Relaxed surfaces of Ni3Si2 (Pmmn)

Miller indices refer to the conventional cell with roughly a = 3.6 Å, b = 4.9 Å, c = 6.4 Å. A slab's termination, or an adsorbate's site, needn't be the most stable one. Unless it was free, the lattice is the bulk crystal's, which may come from another functional.

A (102) slab (30 Ni and 20 Si atoms), relaxed in r2SCAN with the first 18 atoms held:
50
Lattice="4.7999 0 0 0 9.797 0 0 0 25.6074" pbc="T T F"
Ni 1.2 0.569 10.604
Ni 0.004 8.161 10.878
Ni 2.396 8.161 10.878
Si 1.2 6.105 11.32
Si 3.6 4.13 11.855
Ni 2.404 2.074 12.297
Ni 4.796 2.074 12.297
Ni 3.6 9.666 12.571
Si 1.2 0.1 12.831
Si 3.6 7.399 12.777
Ni 1.2 7.63 13.036
Ni 0.004 5.424 13.31
Ni 2.396 5.424 13.31
Si 1.2 3.368 13.753
Si 3.6 1.394 14.287
Ni 2.404 9.135 14.73
Ni 4.796 9.135 14.73
Ni 3.6 6.929 15.003
Si 3.6 9.385 7.597
Ni 3.6 5.278 7.686
Ni 2.431 7.471 7.754
Ni 4.768 7.471 7.754
Si 3.6 3.093 7.905
Ni 1.2 3.411 7.93
Si 1.2 5.599 7.86
Ni 0.013 1.244 8.506
Ni 2.387 1.244 8.506
Si 1.2 9.003 8.808
Si 3.6 6.722 9.573
Ni 0.005 4.768 9.87
Ni 2.395 4.768 9.87
Ni 3.6 2.629 10.199
Si 1.2 2.769 10.169
Si 3.6 0.371 10.35
Si 1.2 7.127 15.258
Si 3.6 4.729 15.438
Ni 1.2 4.869 15.409
Ni 2.405 2.731 15.737
Ni 4.794 2.731 15.737
Si 1.2 0.776 16.035
Si 3.6 8.292 16.8
Ni 2.413 6.255 17.101
Ni 4.787 6.255 17.101
Si 3.6 1.899 17.747
Ni 3.6 4.088 17.678
Si 1.2 4.406 17.703
Ni 0.031 0.028 17.854
Ni 2.368 0.028 17.854
Ni 1.2 2.22 17.921
Si 1.2 7.911 18.01

A (111) slab (24 Ni and 16 Si atoms), relaxed in r2SCAN with the first 16 atoms held:
40
Lattice="6.0369 0 0 2.2205 7.1299 0 0 0 24.5025" pbc="T T F"
Si 2.307 3.977 10.576
Si 1.197 0.771 10.736
Ni 6.277 2.847 10.865
Ni 7.393 6.658 10.98
Si 4.215 1.604 11.109
Si 5.326 5.529 11.27
Ni 4.215 3.7 12.046
Ni 2.154 2.251 12.198
Ni 3.258 6.066 12.305
Ni 7.234 4.617 12.456
Si 6.123 2.788 13.233
Si 7.234 6.713 13.394
Ni 4.056 1.659 13.522
Ni 5.172 5.47 13.637
Si 1.995 0.416 13.766
Si 3.105 4.34 13.927
Ni 6.043 7.014 7.506
Si 4.47 5.498 7.923
Si 2.037 6.313 7.937
Ni 1.497 0.684 8.176
Si 3.344 1.986 8.238
Ni 2.566 4.102 8.203
Si 6.754 2.843 8.595
Ni 5.334 1.183 9.08
Ni 6.511 5.055 9.112
Ni 4.502 3.586 9.465
Ni 3.163 0.116 9.799
Ni 3.376 5.809 9.879
Ni 2.037 2.508 14.623
Ni 6.066 1.071 14.704
Ni 6.947 4.731 15.038
Ni 3.895 0.004 15.423
Ni 4.938 3.262 15.391
Si 4.695 5.474 15.907
Ni 1.694 0.503 16.326
Ni 2.846 4.215 16.3
Si 2.068 6.331 16.265
Si 3.375 2.004 16.565
Si 0.942 2.819 16.579
Ni 5.406 1.303 16.997

A (011) slab (18 Ni and 12 Si atoms), relaxed in r2SCAN with the first 12 atoms held:
30
Lattice="3.6613 0 0 0 8.087 0 0 0 24.6464" pbc="T T F"
Si 2.746 5.726 9.93
Si 0.915 0.431 10.853
Ni 2.746 1.881 11.28
Ni 0.915 5.705 11.441
Si 0.915 3.424 11.628
Ni 2.746 7.43 11.656
Ni 0.915 1.576 12.991
Si 2.746 5.582 13.018
Ni 2.746 3.301 13.205
Ni 0.915 7.126 13.367
Si 2.746 0.488 13.793
Si 0.915 3.28 14.716
Si 0.915 5.561 7.255
Si 0.915 0.208 7.541
Ni 2.746 6.84 7.57
Ni 2.746 4.381 7.706
Ni 0.915 2.352 8.045
Ni 2.746 0.635 9.126
Si 2.746 2.871 9.328
Ni 0.915 6.893 9.316
Ni 0.915 4.351 9.431
Ni 2.746 4.655 15.215
Ni 2.746 2.113 15.33
Si 0.915 6.135 15.318
Ni 0.915 0.285 15.521
Ni 2.746 6.654 16.602
Ni 0.915 4.625 16.941
Si 2.746 0.711 17.106
Ni 0.915 2.166 17.076
Si 2.746 3.445 17.392

A (100) slab (18 Ni and 12 Si atoms), relaxed in r2SCAN with the first 10 atoms held:
30
Lattice="4.7999 0 0 0 6.5085 0 0 0 23.1332" pbc="T T F"
Ni 3.6 0.502 10.651
Si 1.2 0.85 10.651
Si 3.6 2.798 10.651
Ni 0.004 4.746 10.651
Ni 2.396 4.746 10.651
Ni 2.404 1.763 12.482
Ni 4.796 1.763 12.482
Si 1.2 3.71 12.482
Si 3.6 5.659 12.482
Ni 1.2 6.006 12.482
Si 1.2 0.466 6.846
Ni 3.6 0.69 6.829
Ni 2.417 4.905 7.084
Ni 4.783 4.905 7.084
Si 3.6 2.956 7.238
Si 1.2 3.695 8.689
Si 3.6 5.876 8.742
Ni 0.004 1.717 8.799
Ni 2.396 1.717 8.799
Ni 1.2 5.995 8.919
Ni 3.6 0.513 14.214
Ni 2.404 4.791 14.334
Ni 4.796 4.791 14.334
Si 1.2 0.632 14.391
Si 3.6 2.814 14.444
Si 1.2 3.553 15.895
Ni 0.017 1.603 16.049
Ni 2.383 1.603 16.049
Ni 1.2 5.818 16.304
Si 3.6 6.043 16.288
